Relaxed structures from a DFT study of a free-standing (112) film of 8 cation layers cut from tetragonal (P42/nmc) HfO2; indexed on a 3.6 × 3.6 × 5.2 Å cell, at +1.5% biaxial strain, bare

They can include metastable forms, forms that only their symmetry keeps from distorting, and reference structures, such as a clean host or a free molecule. Many lattices were held, and may come from another functional. Learned potentials proposed many of the starting structures, and made any amorphous part.

A bulk crystal (HfO2), relaxed in r2SCAN+rVV10 with the lattice of the film's plane held:
{"group": "C2/c", "cell": {"a": 5.032, "b": 5.118, "c": 5.163, "beta": 91.77}, "sites": [["Hf", "4e", 0, 0.2583, 0.25], ["O", "8f", 0.2498, 0.4992, 0.5515]]}

A film (16 Hf and 32 O atoms), relaxed in r2SCAN+rVV10:
48
Lattice="5.1177 0 0 0 7.3205 0 0 0 27.2" pbc="T T F"
O 0.878 1.896 7.031
O 4.195 5.538 7.021
O 3.468 2.436 7.3
O 1.602 6.097 7.297
Hf 2.322 0.663 7.425
Hf 2.741 4.318 7.422
O 3.891 0.304 8.723
O 1.179 3.974 8.739
Hf 4.997 2.253 8.793
Hf 0.068 5.912 8.781
O 1.292 0.621 9.169
O 3.77 4.293 9.165
O 3.485 2.13 10.475
O 1.575 5.795 10.525
Hf 2.742 0.258 10.723
Hf 2.33 3.908 10.718
O 0.833 2.566 10.759
O 4.235 6.229 10.751
O 1.404 0.385 12.3
O 3.685 3.999 12.28
Hf 0.181 6.089 12.429
Hf 4.931 2.381 12.473
O 3.888 0.615 12.632
O 1.187 4.279 12.647
O 4.052 5.803 14.041
O 1.002 2.07 14.108
Hf 2.641 4.338 14.181
Hf 2.499 0.69 14.286
O 3.624 2.536 14.391
O 1.455 6.237 14.438
O 1.243 4.065 15.714
O 3.982 0.402 15.79
Hf 5.1 6.011 15.929
Hf 5.097 2.365 15.994
O 3.82 4.408 16.076
O 1.412 0.863 16.281
O 3.545 2.321 17.507
Hf 2.436 4.212 17.609
O 1.247 5.931 17.647
Hf 2.677 0.482 17.927
O 0.821 2.933 17.893
O 3.837 6.113 17.896
Hf 4.647 2.818 19.411
O 3.012 3.863 19.441
Hf 0.123 6.354 19.387
O 1.573 0.353 19.526
O 4.144 0.824 19.581
O 0.311 4.565 20.179

A film (16 Hf and 32 O atoms), relaxed in r2SCAN+rVV10:
48
Lattice="5.1177 0 0 0 7.3205 0 0 0 27.8" pbc="T T F"
O 2.857 5.617 7.007
O 1.552 2.013 7.616
O 4.082 2.5 7.673
Hf 2.1 0.038 7.803
Hf 2.64 3.834 7.799
O 0.45 6.332 7.766
Hf 0.1 2.347 9.246
O 1.193 4.067 9.231
O 3.399 7.248 9.326
O 3.737 4.291 9.544
Hf 5.018 5.947 9.598
O 0.993 0.512 9.711
O 3.903 2.079 10.899
O 1.302 5.678 11.138
Hf 2.542 0.49 11.224
O 1.372 2.474 11.331
Hf 2.594 4.093 11.288
O 3.833 6.128 11.531
O 0.97 0.334 12.64
Hf 5.11 2.205 12.872
O 3.917 3.947 12.882
Hf 0.135 5.855 13.004
O 3.469 0.952 13.124
O 1.359 4.208 13.224
O 3.916 5.997 14.576
O 0.913 1.931 14.676
Hf 2.696 4.348 14.795
Hf 2.554 0.677 14.929
O 1.358 6.257 14.918
O 3.531 2.548 15.159
O 1.277 4.075 16.269
O 3.934 0.41 16.47
Hf 0.037 6.109 16.512
Hf 5.104 2.393 16.576
O 3.863 4.526 16.661
O 1.347 0.804 16.901
O 3.556 2.371 18.09
Hf 2.462 4.256 18.202
O 1.182 5.913 18.255
O 0.844 2.955 18.474
Hf 2.663 0.536 18.554
O 3.756 6.137 18.569
Hf 4.662 2.845 19.997
O 3.014 3.873 20.034
Hf 0.086 6.369 20.001
O 1.529 0.382 20.127
O 4.116 0.87 20.184
O 0.303 4.586 20.793

A film (16 Hf and 32 O atoms), relaxed in r2SCAN+rVV10:
48
Lattice="5.1177 0 0 0 7.3205 0 0 0 26.9" pbc="T T F"
O 0.963 1.386 7.022
O 3.823 5.809 7.006
O 1.383 5.911 7.194
Hf 2.531 0.265 7.484
O 3.461 2.3 7.542
Hf 2.624 4.217 7.456
O 0.799 3.808 8.3
Hf 0.073 1.955 8.739
Hf 0.04 5.789 8.714
O 3.908 0.173 9.075
O 1.36 0.226 9.198
O 3.381 4.613 9.199
O 3.89 2.321 10.536
O 0.777 5.204 10.573
O 1.347 2.426 10.665
Hf 2.635 0.611 10.863
Hf 2.587 4.094 11.022
O 3.323 6.086 11.427
O 0.765 0.289 11.879
Hf 0.044 2.25 12.329
Hf 0.053 5.79 12.453
O 3.344 1.173 12.739
O 3.894 3.938 12.663
O 1.325 4.061 12.764
O 3.883 6.136 14.137
O 0.785 1.704 14.162
O 1.335 6.26 14.239
Hf 2.612 4.408 14.448
Hf 2.604 0.627 14.573
O 3.323 2.588 15.024
O 0.765 4.113 15.476
Hf 0.027 6.103 15.88
Hf 0.076 2.267 16.038
O 3.905 0.451 16.237
O 3.337 4.994 16.329
O 1.331 0.557 16.365
O 3.918 2.65 17.704
O 0.823 5.587 17.703
O 1.349 2.705 17.827
Hf 2.631 0.922 18.163
Hf 2.599 4.409 18.188
O 3.358 6.39 18.602
O 0.904 0.577 19.363
Hf 5.089 2.612 19.417
Hf 0.065 5.982 19.445
O 3.943 4.286 19.708
O 3.523 1.49 19.88
O 1.265 4.388 19.894
